Relaxed structures: Sc6O3N2

In Sc6O3N2, every Sc atom was replaced by Y, In or Lu. Each began in the structure of Sc6O3N2, and the atoms and the lattice relaxed within its symmetry.

Sc6O3N2 (C2/m), relaxed in vdW-DF3-opt2 (Quantum ESPRESSO):
{"group": "C2/m", "cell": {"a": 5.477, "b": 9.475, "c": 5.468, "beta": 109.4}, "sites": [["N", "4g", 0, 0.3333, 0], ["O", "2a", 0, 0, 0], ["O", "4h", 0, 0.1656, 0.5], ["Sc", "4i", 0.2491, 0.5, 0.2369], ["Sc", "8j", 0.2453, 0.1731, 0.2422]]}

Y6O3N2 (C2/m), relaxed in PBEsol (our DFT code):
{"group": "C2/m", "cell": {"a": 5.905, "b": 10.227, "c": 5.924, "beta": 109.53}, "sites": [["N", "4g", 0, 0.3333, 0], ["O", "2a", 0, 0, 0], ["O", "4h", 0, 0.1674, 0.5], ["Y", "4i", 0.2474, 0, 0.763], ["Y", "8j", 0.2449, 0.1731, 0.2424]]}

Y6O3N2 (C2/m), relaxed in HSE06 (our DFT code):
{"group": "C2/m", "cell": {"a": 5.938, "b": 10.288, "c": 5.955, "beta": 109.47}, "sites": [["N", "4g", 0, 0.3335, 0], ["O", "2a", 0, 0, 0], ["O", "4h", 0, 0.1671, 0.5], ["Y", "4i", 0.2482, 0, 0.7642], ["Y", "8j", 0.2447, 0.1736, 0.2416]]}

In6O3N2 (C2/m), unstable to distortion according to a learned potential, relaxed in PBEsol (our DFT code):
{"group": "C2/m", "cell": {"a": 5.799, "b": 10.263, "c": 5.685, "beta": 101.91}, "sites": [["In", "4i", 0.1958, 0.5, 0.2606], ["In", "8j", 0.2222, 0.1638, 0.2408], ["N", "4g", 0, 0.3172, 0], ["O", "2a", 0, 0, 0], ["O", "4h", 0, 0.2268, 0.5]]}

In6O3N2 (C2/m), unstable to distortion according to a learned potential, relaxed in vdW-DF3-opt2 (Quantum ESPRESSO):
{"group": "C2/m", "cell": {"a": 5.841, "b": 10.357, "c": 5.726, "beta": 102.09}, "sites": [["In", "4i", 0.1978, 0.5, 0.2622], ["In", "8j", 0.2223, 0.1647, 0.24], ["N", "4g", 0, 0.3168, 0], ["O", "2a", 0, 0, 0], ["O", "4h", 0, 0.2259, 0.5]]}

In6O3N2 (C2/m), unstable to distortion according to a learned potential, relaxed in HSE06 (our DFT code):
{"group": "C2/m", "cell": {"a": 5.74, "b": 10.321, "c": 5.71, "beta": 100.65}, "sites": [["In", "4i", 0.1895, 0.5, 0.2567], ["In", "8j", 0.2216, 0.164, 0.2404], ["N", "4g", 0, 0.3111, 0], ["O", "2a", 0, 0, 0], ["O", "4h", 0, 0.2309, 0.5]]}

Lu6O3N2 (C2/m), relaxed in PBEsol (our DFT code):
{"group": "C2/m", "cell": {"a": 5.732, "b": 9.915, "c": 5.734, "beta": 109.45}, "sites": [["Lu", "4i", 0.2489, 0.5, 0.2389], ["Lu", "8j", 0.2469, 0.1719, 0.243], ["N", "4g", 0, 0.3323, 0], ["O", "2a", 0, 0, 0], ["O", "4h", 0, 0.1671, 0.5]]}

Lu6O3N2 (C2/m), relaxed in HSE06 (our DFT code):
{"group": "C2/m", "cell": {"a": 5.797, "b": 10.022, "c": 5.791, "beta": 109.39}, "sites": [["Lu", "4i", 0.2484, 0.5, 0.2383], ["Lu", "8j", 0.2466, 0.1722, 0.2425], ["N", "4g", 0, 0.3324, 0], ["O", "2a", 0, 0, 0], ["O", "4h", 0, 0.1669, 0.5]]}

Y6O3N2 (C2/m), held on the lattice of Sc6O3N2, relaxed in r2SCAN (our DFT code):
{"group": "C2/m", "cell": {"a": 5.493, "b": 9.506, "c": 5.48, "beta": 109.37}, "sites": [["N", "4g", 0, 0.3313, 0], ["O", "2a", 0, 0, 0], ["O", "4h", 0, 0.1677, 0.5], ["Y", "4i", 0.2486, 0.5, 0.2477], ["Y", "8j", 0.2499, 0.3326, 0.7511]]}

Y6O3N2 (C2/m), held on the lattice of Sc6O3N2, relaxed in PBEsol (our DFT code):
{"group": "C2/m", "cell": {"a": 5.451, "b": 9.434, "c": 5.446, "beta": 109.41}, "sites": [["N", "4g", 0, 0.3307, 0], ["O", "2a", 0, 0, 0], ["O", "4h", 0, 0.1678, 0.5], ["Y", "4i", 0.2492, 0.5, 0.2477], ["Y", "8j", 0.2498, 0.3328, 0.7506]]}

Y6O3N2 (C2/m), held on the lattice of Sc6O3N2, relaxed in HSE06 (our DFT code):
{"group": "C2/m", "cell": {"a": 5.477, "b": 9.486, "c": 5.468, "beta": 109.32}, "sites": [["N", "4g", 0, 0.3317, 0], ["O", "2a", 0, 0, 0], ["O", "4h", 0, 0.1676, 0.5], ["Y", "4i", 0.2491, 0.5, 0.2469], ["Y", "8j", 0.2495, 0.1678, 0.2483]]}
